Relaxed structures: R-3c Cr2O3(0001) on F-43m CdSe(111)A

3 cells of Cr2O3(0001) on 4 of CdSe(111)A, with [01-10] along [10-1]; the film is strained by +0.9% and +0.9% in the plane and −0.6% along its normal. The learned potential PET-MAD placed the film on the substrate, for up to three pairs of terminations. DFT then relaxed up to 6 Å on each side of the interface, with the rest of the substrate held and the rest of the film rigid, and the same atoms of each slab alone.

The interface (28 Cd, 48 Cr, 72 O and 28 Se atoms), relaxed in r2SCAN+rVV10:
176
Lattice="8.6421 0 0 -4.3211 7.4843 0 0 0 56" pbc="T T F"
Cd 6.511 1.247 7.569
Se -2.155 6.237 8.383
Se -0.073 2.449 8.613
Se 4.424 2.436 8.595
Se 2.168 6.333 8.591
Cd 2.186 3.739 9.281
Cd -2.152 3.947 9.578
Cd -4.139 7.378 9.579
Cd -0.166 7.38 9.572
Se 2.161 3.742 11.998
Se -2.16 3.747 12.198
Se -4.318 7.482 12.197
Se -0.004 7.481 12.194
Cd 2.161 1.247 13.013
Cd 6.482 1.247 13.013
Cd 0 4.989 13.013
Cd 4.321 4.989 13.013
Se 2.161 1.247 15.659
Se 6.482 1.247 15.659
Se 0 4.989 15.659
Se 4.321 4.989 15.659
Cd 0 2.495 16.541
Cd 4.321 2.495 16.541
Cd -2.16 6.237 16.541
Cd 2.16 6.237 16.541
Se 0 2.495 19.188
Se 4.321 2.495 19.188
Se -2.16 6.237 19.188
Se 2.16 6.237 19.188
Cd 0 0 20.07
Cd 4.321 0 20.07
Cd -2.16 3.742 20.07
Cd 2.161 3.742 20.07
Se 0 0 22.716
Se 4.321 0 22.716
Se -2.16 3.742 22.716
Se 2.161 3.742 22.716
Cd 2.161 1.247 23.598
Cd 6.482 1.247 23.598
Cd 0 4.989 23.598
Cd 4.321 4.989 23.598
Se 6.564 1.047 26.228
Se 2.206 1.366 26.209
Se -0.157 4.952 26.237
Se 4.334 5.017 26.224
Cd 4.491 2.483 26.892
Cd -0.02 2.466 27.143
Cd -2.236 6.38 27.101
Cd 2.05 6.002 27.17
Se 4.937 2.726 29.555
Se 0.091 2.225 29.736
Se 2.584 5.849 29.745
Se -1.764 6.779 29.687
Cd 5.066 0.159 30.124
Cd -1.135 4.419 30.424
Cd 2.493 2.945 30.463
Cr 1.323 0.116 31.883
Cr 5.635 2.627 32.072
Cr 1.489 5.265 32.052
O 5.736 0.863 32.514
O 2.805 1.079 32.512
O 1.447 3.477 32.576
O 4.134 3.482 32.6
O -1.497 3.565 32.579
O -2.876 5.916 32.616
O -0.135 5.916 32.571
O -0.105 0.952 32.684
O 2.933 6.095 32.683
Cr 4.216 0.149 33.539
Cr -0.043 2.65 33.559
Cr 4.299 5.154 33.602
Cr 7.159 0.166 33.821
Cr 2.803 2.646 33.807
Cr -1.497 5.158 33.809
O 4.246 1.698 34.794
O 1.288 1.903 34.835
O 7.247 1.885 34.817
O -0.068 4.205 34.822
O 2.935 4.347 34.838
O 5.633 4.379 34.843
O -1.399 6.862 34.82
O 1.263 6.884 34.809
O 4.246 6.697 34.86
Cr 1.378 0.163 35.758
Cr 5.704 2.651 35.757
Cr 1.383 5.149 35.751
Cr 4.262 0.156 36.13
Cr -0.058 2.661 36.137
Cr 4.262 5.145 36.147
O 0.052 0.925 37.065
O 2.71 0.927 37.065
O 5.704 1.121 37.065
O -1.611 3.422 37.065
O 4.373 3.42 37.065
O 1.383 3.615 37.065
O 0.052 5.914 37.065
O 2.71 5.916 37.065
O -2.938 6.11 37.065
Cr 7.143 0.159 38.004
Cr 2.822 2.654 38.004
Cr -1.499 5.149 38.004
Cr 1.383 0.16 38.384
Cr 5.704 2.655 38.384
Cr 1.383 5.149 38.384
O 7.142 1.693 39.324
O 1.495 1.887 39.324
O 4.152 1.888 39.324
O 2.821 4.188 39.324
O -0.169 4.383 39.324
O 5.816 4.382 39.324
O -1.5 6.683 39.324
O 1.495 6.876 39.324
O 4.152 6.878 39.324
Cr 4.262 0.159 40.261
Cr -0.059 2.654 40.261
Cr 4.262 5.149 40.261
Cr 7.144 0.159 40.644
Cr 2.822 2.654 40.644
Cr -1.499 5.149 40.644
O 2.933 0.925 41.58
O 5.591 0.927 41.581
O -0.058 1.121 41.58
O -1.388 3.42 41.58
O 1.27 3.422 41.581
O 4.263 3.615 41.58
O -3.051 5.916 41.581
O 2.933 5.914 41.58
O -0.058 6.11 41.58
Cr 1.382 0.159 42.52
Cr 5.703 2.654 42.52
Cr 1.382 5.149 42.52
Cr 4.263 0.16 42.899
Cr -0.058 2.655 42.899
Cr 4.263 5.149 42.899
O 1.38 1.693 43.839
O 4.375 1.887 43.839
O 7.033 1.888 43.839
O 5.702 4.188 43.839
O 0.054 4.382 43.839
O 2.712 4.383 43.839
O 1.38 6.683 43.839
O -1.609 6.878 43.839
O 4.375 6.876 43.839
Cr 7.142 0.159 44.664
Cr 2.821 2.654 44.664
Cr -1.5 5.149 44.664
Cr 1.382 0.159 45.255
Cr 5.703 2.653 45.255
Cr 1.382 5.148 45.255
O -0.165 0.934 46.096
O 5.807 0.926 46.094
O 2.827 1.113 46.095
O 1.486 3.421 46.094
O 4.156 3.429 46.096
O -1.494 3.607 46.095
O -2.835 5.915 46.094
O -0.165 5.923 46.096
O 2.827 6.102 46.095
Cr 4.264 0.159 47.088
Cr -0.057 2.654 47.088
Cr 4.264 5.148 47.088
Cr 7.145 0.159 47.443
Cr 2.824 2.654 47.443
Cr -1.497 5.149 47.443
O 4.205 1.715 48.33
O 7.266 1.825 48.33
O 1.321 1.928 48.331
O -0.116 4.21 48.33
O 2.945 4.319 48.33
O 5.642 4.423 48.331
O 4.205 6.705 48.33
O -1.376 6.814 48.33
O 1.321 6.917 48.331
Cr 1.382 0.161 48.468
Cr 5.703 2.655 48.468
Cr 1.382 5.15 48.468

The strained slab of R-3c Cr2O3(0001) alone (48 Cr and 72 O atoms), relaxed in r2SCAN+rVV10:
120
Lattice="8.6421 0 0 -4.3211 7.4843 0 0 0 30.24" pbc="T T F"
Cr 1.413 0.149 6.844
Cr 5.734 2.644 6.844
Cr 1.413 5.139 6.844
O 5.792 0.902 7.254
O -0.125 0.971 7.254
O 2.893 1.071 7.254
O 1.471 3.397 7.254
O 4.196 3.465 7.254
O -1.428 3.566 7.254
O -2.85 5.891 7.254
O -0.125 5.96 7.254
O 2.893 6.06 7.254
Cr 4.294 0.149 8.235
Cr -0.027 2.644 8.235
Cr 4.294 5.139 8.235
Cr 7.174 0.149 8.465
Cr 2.853 2.644 8.465
Cr -1.468 5.139 8.465
O 4.282 1.7 9.492
O 1.321 1.879 9.492
O 7.278 1.859 9.492
O -0.039 4.195 9.492
O 2.957 4.353 9.492
O 5.642 4.374 9.491
O 4.282 6.69 9.492
O -1.364 6.848 9.492
O 1.321 6.869 9.492
Cr 1.413 0.149 10.428
Cr 5.734 2.644 10.428
Cr 1.413 5.139 10.428
Cr 4.294 0.15 10.803
Cr -0.027 2.644 10.803
Cr 4.294 5.139 10.803
O 0.084 0.915 11.733
O 2.742 0.917 11.734
O 5.735 1.111 11.734
O -1.579 3.412 11.734
O 4.404 3.41 11.733
O 1.414 3.606 11.734
O 0.083 5.905 11.733
O 2.742 5.907 11.734
O -2.907 6.101 11.734
Cr 7.175 0.15 12.673
Cr 2.854 2.645 12.673
Cr -1.467 5.139 12.673
Cr 1.414 0.15 13.053
Cr 5.735 2.645 13.053
Cr 1.414 5.14 13.053
O 7.173 1.684 13.992
O 1.526 1.877 13.992
O 4.183 1.879 13.992
O 2.852 4.178 13.992
O -0.138 4.374 13.992
O 5.847 4.372 13.992
O -1.469 6.673 13.992
O 1.526 6.867 13.992
O 4.183 6.868 13.992
Cr 4.294 0.15 14.929
Cr -0.027 2.645 14.929
Cr 4.294 5.139 14.929
Cr 7.175 0.149 15.312
Cr 2.854 2.644 15.312
Cr -1.467 5.139 15.312
O 2.964 0.915 16.248
O 5.622 0.917 16.249
O -0.026 1.111 16.249
O -1.357 3.41 16.248
O 1.301 3.412 16.249
O 4.295 3.606 16.249
O -3.02 5.907 16.249
O 2.964 5.905 16.248
O -0.026 6.101 16.249
Cr 1.414 0.15 17.188
Cr 5.735 2.645 17.188
Cr 1.414 5.139 17.188
Cr 4.295 0.15 17.568
Cr -0.026 2.645 17.568
Cr 4.295 5.14 17.568
O 1.412 1.684 18.508
O 4.407 1.877 18.508
O 7.064 1.879 18.507
O 5.733 4.178 18.508
O 0.086 4.372 18.508
O 2.743 4.374 18.507
O 1.412 6.673 18.508
O -1.578 6.868 18.507
O 4.407 6.867 18.508
Cr 7.174 0.15 19.333
Cr 2.853 2.644 19.333
Cr -1.468 5.139 19.333
Cr 1.413 0.149 19.924
Cr 5.734 2.644 19.924
Cr 1.413 5.139 19.924
O -0.133 0.924 20.764
O 5.838 0.916 20.762
O 2.858 1.103 20.763
O 1.517 3.411 20.762
O 4.188 3.419 20.764
O -1.463 3.598 20.763
O -2.804 5.906 20.762
O -0.133 5.914 20.764
O 2.858 6.093 20.763
Cr 4.295 0.149 21.757
Cr -0.026 2.644 21.757
Cr 4.295 5.139 21.757
Cr 7.177 0.149 22.112
Cr 2.856 2.644 22.112
Cr -1.465 5.139 22.112
O 4.237 1.706 22.999
O 7.297 1.815 22.999
O 1.352 1.918 22.999
O -0.084 4.2 22.999
O 2.976 4.31 22.999
O 5.674 4.413 22.999
O 4.237 6.695 22.999
O -1.345 6.805 22.999
O 1.352 6.908 22.999
Cr 1.414 0.151 23.136
Cr 5.735 2.646 23.136
Cr 1.414 5.141 23.136

The interface (28 Cd, 48 Cr, 72 O and 28 Se atoms), relaxed in r2SCAN+rVV10:
176
Lattice="8.6421 0 0 -4.3211 7.4843 0 0 0 56" pbc="T T F"
Se 4.333 2.441 6.843
Se -2.095 6.274 6.847
Se 2.122 6.269 6.847
Cd 4.337 0.007 7.915
Cd 2.609 3.998 7.941
Cd 6.061 3.998 7.934
Cd 4.332 6.992 7.935
Se 0.007 0.017 10.526
Se -2.147 3.741 10.528
Se 2.156 3.742 10.53
Se 4.327 0.004 10.572
Cd 2.181 1.246 11.419
Cd 6.475 1.244 11.417
Cd 0.003 5.009 11.418
Cd 4.327 4.996 11.432
Se 2.161 1.247 14.068
Se 6.482 1.247 14.068
Se 0 4.989 14.068
Se 4.321 4.989 14.068
Cd 0 2.495 14.95
Cd 4.321 2.495 14.95
Cd -2.16 6.237 14.95
Cd 2.16 6.237 14.95
Se 0 2.495 17.596
Se 4.321 2.495 17.596
Se -2.16 6.237 17.596
Se 2.16 6.237 17.596
Cd 0 0 18.478
Cd 4.321 0 18.478
Cd -2.16 3.742 18.478
Cd 2.161 3.742 18.478
Se 0 0 21.124
Se 4.321 0 21.124
Se -2.16 3.742 21.124
Se 2.161 3.742 21.124
Cd 2.161 1.247 22.006
Cd 6.482 1.247 22.006
Cd 0 4.989 22.006
Cd 4.321 4.989 22.006
Se 2.161 1.247 24.652
Se 6.482 1.247 24.652
Se 0 4.989 24.652
Se 4.321 4.989 24.652
Cd 0.002 2.493 25.406
Cd 4.321 2.494 25.41
Cd -2.159 6.238 25.422
Cd 2.163 6.235 25.725
Se 0.024 2.474 28.033
Se 4.315 2.476 28.038
Se -2.177 6.252 28.055
Cd -2.149 3.734 28.257
Se 2.168 6.22 28.603
Cd 4.218 0.046 29.148
Cd 0.101 0.069 29.199
Cd 2.168 3.599 29.164
Se 2.18 1.251 30.561
Cr 2.13 1.528 32.901
Cr -2.193 4.048 32.887
Cr 2.126 6.542 32.859
O 6.504 2.309 33.309
O 2.183 4.809 33.312
O 4.913 4.863 33.311
O -0.715 4.963 33.312
O 0.596 7.358 33.313
O 3.602 7.455 33.311
O 0.619 2.367 33.367
O 3.58 2.461 33.364
O -2.141 7.299 33.382
Cr 5.008 1.548 34.301
Cr 0.692 4.049 34.304
Cr -3.644 6.536 34.309
Cr -0.756 1.547 34.528
Cr 3.563 4.051 34.531
Cr -0.744 6.536 34.537
O 0.666 0.604 35.565
O 3.678 0.761 35.565
O 6.357 0.786 35.556
O 4.996 3.101 35.556
O -0.65 3.259 35.556
O 2.037 3.288 35.567
O 0.677 5.597 35.562
O -2.286 5.773 35.559
O 3.668 5.754 35.563
Cr 2.126 1.55 36.494
Cr -2.194 4.044 36.494
Cr 2.127 6.541 36.495
Cr 5.008 1.551 36.871
Cr 0.687 4.045 36.872
Cr -3.635 6.54 36.873
O 2.128 0.017 37.801
O 0.797 2.316 37.801
O 3.455 2.318 37.802
O 6.449 2.512 37.801
O -0.866 4.813 37.802
O 5.118 4.811 37.801
O 2.128 5.007 37.801
O 0.797 7.306 37.801
O 3.455 7.308 37.802
Cr -0.753 1.551 38.741
Cr 3.568 4.046 38.741
Cr -0.753 6.54 38.741
Cr 2.128 1.552 39.121
Cr -2.193 4.046 39.121
Cr 2.128 6.541 39.121
O 3.566 0.59 40.06
O 0.576 0.785 40.06
O 6.561 0.784 40.06
O -0.755 3.085 40.06
O 2.24 3.278 40.06
O 4.897 3.28 40.06
O 3.566 5.579 40.06
O -2.081 5.773 40.06
O 0.576 5.775 40.06
Cr 5.007 1.551 40.997
Cr 0.686 4.046 40.997
Cr -3.635 6.54 40.997
Cr -0.753 1.55 41.38
Cr 3.567 4.045 41.38
Cr -0.753 6.54 41.38
O 5.009 0.017 42.316
O 3.678 2.316 42.316
O 6.336 2.318 42.317
O 0.688 2.512 42.316
O -0.643 4.811 42.316
O 2.015 4.813 42.317
O 5.009 5.007 42.316
O -2.306 7.308 42.317
O 3.678 7.306 42.316
Cr 2.127 1.551 43.256
Cr -2.194 4.046 43.256
Cr 2.127 6.54 43.256
Cr 5.008 1.552 43.636
Cr 0.687 4.046 43.636
Cr -3.634 6.541 43.636
O 6.447 0.59 44.575
O 0.799 0.784 44.575
O 3.457 0.785 44.575
O 2.126 3.085 44.575
O -0.864 3.28 44.575
O 5.12 3.278 44.575
O -2.195 5.579 44.575
O 0.799 5.773 44.575
O 3.457 5.775 44.575
Cr -0.755 1.551 45.401
Cr 3.566 4.045 45.401
Cr -0.755 6.54 45.401
Cr 2.127 1.55 45.992
Cr -2.194 4.045 45.992
Cr 2.127 6.54 45.992
O 7.893 0.01 46.831
O 0.58 2.325 46.832
O 6.552 2.317 46.83
O 3.572 2.504 46.831
O 2.231 4.812 46.83
O 4.901 4.82 46.832
O -0.749 4.999 46.831
O -2.09 7.307 46.83
O 0.58 7.315 46.832
Cr 5.009 1.55 47.825
Cr 0.688 4.045 47.825
Cr -3.633 6.54 47.825
Cr -0.752 1.55 48.179
Cr 3.569 4.045 48.179
Cr -0.752 6.54 48.179
O 0.629 0.612 49.067
O 3.69 0.722 49.066
O 6.387 0.825 49.067
O 4.95 3.107 49.067
O -0.631 3.216 49.066
O 2.066 3.32 49.067
O 0.63 5.601 49.067
O 3.69 5.711 49.066
O -2.255 5.814 49.067
Cr 2.127 1.552 49.204
Cr -2.194 4.047 49.204
Cr 2.127 6.542 49.204
